Relaxed crystal structures

PN2H (P212121), relaxed in r2SCAN:
{"group": "P2_12_12_1", "cell": {"a": 4.682, "b": 4.696, "c": 7.046}, "sites": [["P", "4a", 0.0194, 0.7392, 0.1151], ["N", "4a", 0.1473, 0.9821, 0.2645], ["N", "4a", 0.2872, 0.6014, 0.0107], ["H", "4a", 0.3528, 0.9494, 0.3069]]}

MgCN2 (R-3m), relaxed in r2SCAN0:
{"group": "R-3m", "cell": {"a": 3.251, "c": 14.052}, "sites": [["Mg", "3a", 0, 0, 0], ["C", "3b", 0, 0, 0.5], ["N", "6c", 0, 0, 0.4136]]}
